Relaxed structures: Fm-3m CoSi2(110) on P2/c LuTaO4(010)

4 cells of CoSi2(110) on 3 of LuTaO4(010), with [1-10] along [10-1]; the film is strained by +1.5% and −3.9% in the plane and +1.4% along its normal. The learned potential PET-MAD placed the film on the substrate, for up to three pairs of terminations. DFT then relaxed up to 6 Å on each side of the interface, with the rest of the substrate held and the rest of the film rigid, and the same atoms of each slab alone.

The interface (28 Co, 24 Lu, 96 O, 56 Si and 24 Ta atoms), relaxed in r2SCAN+rVV10:
228
Lattice="5.5489 5.1611 0 -9.5132 5.1611 0 0 0 48" pbc="T T F"
O -3.373 2.394 6.976
O 1.648 2.394 6.976
O -5.878 5.354 6.976
O -0.857 5.354 6.976
O 4.164 5.354 6.976
O -2.845 7.555 6.976
Lu -4.628 3.873 7.937
Lu 0.392 3.873 7.937
Lu -4.1 9.034 7.937
Ta -2.382 1.291 8.062
Ta -6.874 6.453 8.062
Ta -1.853 6.453 8.062
O -1.046 2.532 8.826
O -8.206 5.209 8.825
O -3.185 5.209 8.825
O 1.836 5.209 8.825
O -5.539 7.693 8.826
O -0.518 7.693 8.826
O -3.424 2.609 9.639
O 1.597 2.609 9.639
O -5.827 5.131 9.64
O -0.807 5.131 9.64
O 4.214 5.131 9.64
O -2.896 7.77 9.639
Ta -2.115 3.87 10.33
Ta 2.906 3.87 10.33
Ta -1.587 9.031 10.33
Lu 0.132 1.291 10.69
Lu -4.361 6.452 10.69
Lu 0.66 6.452 10.69
O -0.947 3.035 11.512
O -8.304 4.706 11.509
O -3.283 4.706 11.509
O 1.737 4.706 11.509
O -5.44 8.196 11.512
O -0.419 8.196 11.512
O -3.569 2.11 12.398
O 1.452 2.11 12.398
O -5.68 5.631 12.398
O -0.659 5.631 12.398
O 4.361 5.631 12.398
O -3.041 7.271 12.398
Lu -4.625 3.871 13.209
Lu 0.396 3.871 13.209
Lu -4.096 9.032 13.209
Ta -2.378 1.29 13.587
Ta -6.871 6.451 13.587
Ta -1.85 6.451 13.587
O -1.067 2.581 14.299
O -8.182 5.16 14.299
O -3.161 5.16 14.299
O 1.859 5.16 14.299
O -5.56 7.742 14.299
O -0.539 7.742 14.299
O -3.425 2.58 15.015
O 1.595 2.58 15.015
O -5.824 5.162 15.015
O -0.803 5.162 15.015
O 4.218 5.162 15.015
O -2.897 7.741 15.015
Ta -7.135 3.871 15.726
Ta -2.114 3.871 15.726
Ta 2.907 3.871 15.726
Lu 0.132 1.29 16.104
Lu -4.36 6.451 16.104
Lu 0.66 6.451 16.104
O -0.923 3.051 16.915
O -8.326 4.691 16.915
O -3.305 4.691 16.915
O 1.716 4.691 16.915
O -5.416 8.212 16.915
O -0.395 8.212 16.915
O -3.569 2.11 17.771
O 1.452 2.11 17.771
O -5.68 5.631 17.771
O -0.659 5.631 17.771
O 4.361 5.631 17.771
O -3.041 7.271 17.771
Lu -4.625 3.871 18.582
Lu 0.396 3.871 18.582
Lu -4.096 9.032 18.582
Ta -2.378 1.29 18.96
Ta -6.871 6.451 18.96
Ta -1.85 6.451 18.96
O -1.067 2.581 19.672
O -8.182 5.16 19.672
O -3.161 5.16 19.672
O 1.859 5.16 19.672
O -5.56 7.742 19.672
O -0.539 7.742 19.672
O -3.425 2.58 20.388
O 1.595 2.58 20.388
O -5.824 5.162 20.388
O -0.803 5.162 20.388
O 4.218 5.162 20.388
O -2.897 7.741 20.388
Ta -7.135 3.871 21.099
Ta -2.114 3.871 21.099
Ta 2.907 3.871 21.099
Lu 0.132 1.29 21.477
Lu -4.36 6.451 21.477
Lu 0.66 6.451 21.477
O -0.923 3.051 22.288
O -8.326 4.691 22.288
O -3.305 4.691 22.288
O 1.716 4.691 22.288
O -5.416 8.212 22.288
O -0.395 8.212 22.288
O -3.575 2.083 23.169
O 1.453 2.103 23.247
O -5.668 5.647 23.208
O 4.378 5.639 23.153
O -0.64 5.666 23.176
O -3.041 7.293 23.203
Lu 0.381 3.888 23.945
Lu -4.121 9.051 23.947
Lu -4.621 3.835 23.95
Ta -2.356 1.291 24.359
Ta -1.853 6.439 24.372
Ta -6.832 6.468 24.415
O -3.069 5.035 24.87
O 1.995 4.983 24.946
O -1.1 2.655 24.957
O -8.133 5.07 25.031
O -5.547 7.797 25.108
O -0.548 7.778 25.131
O -3.46 2.475 25.817
O -5.83 5.238 25.869
O -0.777 5.229 25.864
O 4.276 5.249 25.854
O -2.895 7.607 25.919
O 1.65 2.471 25.998
Ta -2.155 3.884 26.44
Ta -1.655 9.051 26.444
Ta 2.902 3.941 26.503
Lu 0.151 1.282 27.032
Lu -4.441 6.456 26.994
Lu 0.557 6.583 26.95
O -3.369 4.754 27.458
O -1.125 2.838 27.564
O 1.791 4.954 27.554
O -8.321 4.654 27.695
O -5.937 3.262 27.812
O -5.352 8.396 27.821
Si -5.904 4.056 29.426
Co -1.382 2.705 29.511
Co 1.399 5.285 29.488
Si -4.704 8.261 29.473
Si -3.626 2.322 29.674
Si -0.902 5.063 29.664
Si 3.662 5.691 29.718
Si -2.734 6.818 29.718
Co -2.623 9.201 29.72
Si 0.885 2.976 29.763
Co -4.948 6.068 29.818
Si -7.173 6.189 29.785
Co -4.638 3.488 31.228
Co 4.501 4.48 31.294
Si -2.253 3.676 31.445
Si 0.533 6.279 31.444
Si -0.612 1.743 31.502
Si 2.186 4.312 31.487
Si -1.363 8.181 31.476
Co -1.703 5.933 31.58
Si -5.669 7.431 31.615
Co 1.625 2.086 31.691
Si -8.418 5.034 31.693
Si -3.897 5.594 31.702
Si -3.719 2.419 33.342
Co -1.475 2.674 33.377
Si -5.336 4.308 33.401
Co 1.366 5.335 33.368
Si 3.614 5.575 33.37
Si -4.273 8.805 33.413
Co -2.014 9.149 33.449
Si 0.788 3.082 33.507
Si -0.9 4.94 33.454
Si -7.024 6.226 33.496
Co -4.779 6.563 33.486
Si -2.533 6.919 33.465
Si -0.609 1.716 35.335
Co 1.643 2.057 35.336
Co -4.501 3.347 35.336
Si -2.249 3.688 35.336
Si 2.165 4.296 35.335
Co 4.417 4.638 35.336
Si -8.393 4.978 35.336
Si -3.979 5.587 35.335
Co -1.727 5.928 35.336
Si 0.525 6.268 35.336
Si -5.619 7.559 35.336
Si -1.204 8.167 35.335
Si -3.682 2.352 37.205
Si 0.817 3.047 37.203
Si -5.326 4.338 37.203
Si -0.907 4.933 37.205
Si 3.592 5.628 37.203
Si -7.051 6.223 37.205
Si -2.552 6.918 37.203
Si -4.277 8.804 37.205
Co -1.434 2.699 37.255
Co 1.34 5.28 37.255
Co -4.804 6.57 37.255
Co -2.03 9.151 37.255
Co 1.636 2.055 39.073
Co -4.508 3.345 39.073
Co 4.411 4.635 39.073
Co -1.733 5.926 39.073
Si -0.617 1.718 39.154
Si -2.251 3.682 39.155
Si 2.158 4.299 39.154
Si -8.395 4.973 39.155
Si -3.986 5.589 39.154
Si 0.524 6.263 39.155
Si -5.62 7.553 39.155
Si -1.212 8.17 39.154
Si -3.684 2.355 40.964
Co -1.434 2.698 41.014
Si 0.817 3.044 40.966
Si -5.327 4.334 40.966
Si -0.909 4.935 40.964
Co 1.34 5.278 41.014
Si 3.592 5.625 40.966
Si -7.053 6.226 40.964
Co -4.803 6.569 41.014
Si -2.552 6.915 40.966
Si -4.279 8.806 40.964
Co -2.029 9.149 41.014

The strained slab of Fm-3m CoSi2(110) alone (28 Co and 56 Si atoms), relaxed in r2SCAN+rVV10:
84
Lattice="5.5489 5.1611 0 -9.5132 5.1611 0 0 0 25.6" pbc="T T F"
Si -3.691 2.384 7.147
Co -1.425 2.714 7.062
Si 0.841 3.044 7.147
Si -5.302 4.335 7.147
Si -0.916 4.965 7.147
Co 1.35 5.295 7.062
Si 3.616 5.625 7.147
Si -7.06 6.255 7.147
Co -4.794 6.585 7.062
Si -2.528 6.915 7.147
Si -4.286 8.836 7.147
Co -2.02 9.166 7.062
Si -0.612 1.746 8.963
Co 1.647 2.069 9.032
Co -4.497 3.36 9.032
Si -2.238 3.682 8.963
Si 2.163 4.327 8.963
Co 4.422 4.65 9.032
Si -8.382 4.973 8.963
Si -3.981 5.617 8.963
Co -1.722 5.94 9.032
Si 0.537 6.263 8.963
Si -5.607 7.553 8.963
Si -1.207 8.198 8.963
Si -3.67 2.373 10.907
Co -1.424 2.715 10.882
Si 0.821 3.057 10.907
Si -5.323 4.348 10.907
Si -0.895 4.953 10.907
Co 1.35 5.296 10.882
Si 3.595 5.638 10.907
Si -7.039 6.243 10.907
Co -4.794 6.586 10.882
Si -2.548 6.928 10.907
Si -4.264 8.824 10.907
Co -2.019 9.166 10.882
Si -0.604 1.729 12.8
Co 1.648 2.071 12.8
Co -4.496 3.361 12.8
Si -2.244 3.701 12.8
Si 2.171 4.309 12.8
Co 4.422 4.651 12.8
Si -8.388 4.992 12.8
Si -3.973 5.6 12.8
Co -1.722 5.941 12.8
Si 0.53 6.282 12.8
Si -5.614 7.572 12.8
Si -1.199 8.18 12.8
Si -3.677 2.365 14.669
Co -1.429 2.712 14.719
Si 0.823 3.061 14.667
Si -5.321 4.351 14.667
Si -0.902 4.946 14.669
Co 1.345 5.293 14.719
Si 3.597 5.641 14.667
Si -7.046 6.236 14.669
Co -4.799 6.583 14.719
Si -2.547 6.931 14.667
Si -4.272 8.817 14.669
Co -2.024 9.164 14.719
Co 1.641 2.068 16.537
Co -4.502 3.358 16.537
Co 4.416 4.649 16.537
Co -1.728 5.939 16.537
Si -0.612 1.732 16.619
Si -2.246 3.696 16.619
Si 2.163 4.312 16.619
Si -8.389 4.986 16.619
Si -3.981 5.602 16.619
Si 0.529 6.276 16.619
Si -5.615 7.566 16.619
Si -1.207 8.183 16.619
Si -3.678 2.368 18.428
Si 0.822 3.057 18.43
Si -5.322 4.348 18.43
Si -0.904 4.949 18.428
Si 3.597 5.638 18.43
Si -7.048 6.239 18.428
Si -2.547 6.928 18.43
Si -4.273 8.819 18.428
Co -1.429 2.711 18.479
Co 1.346 5.292 18.479
Co -4.798 6.582 18.479
Co -2.024 9.162 18.479
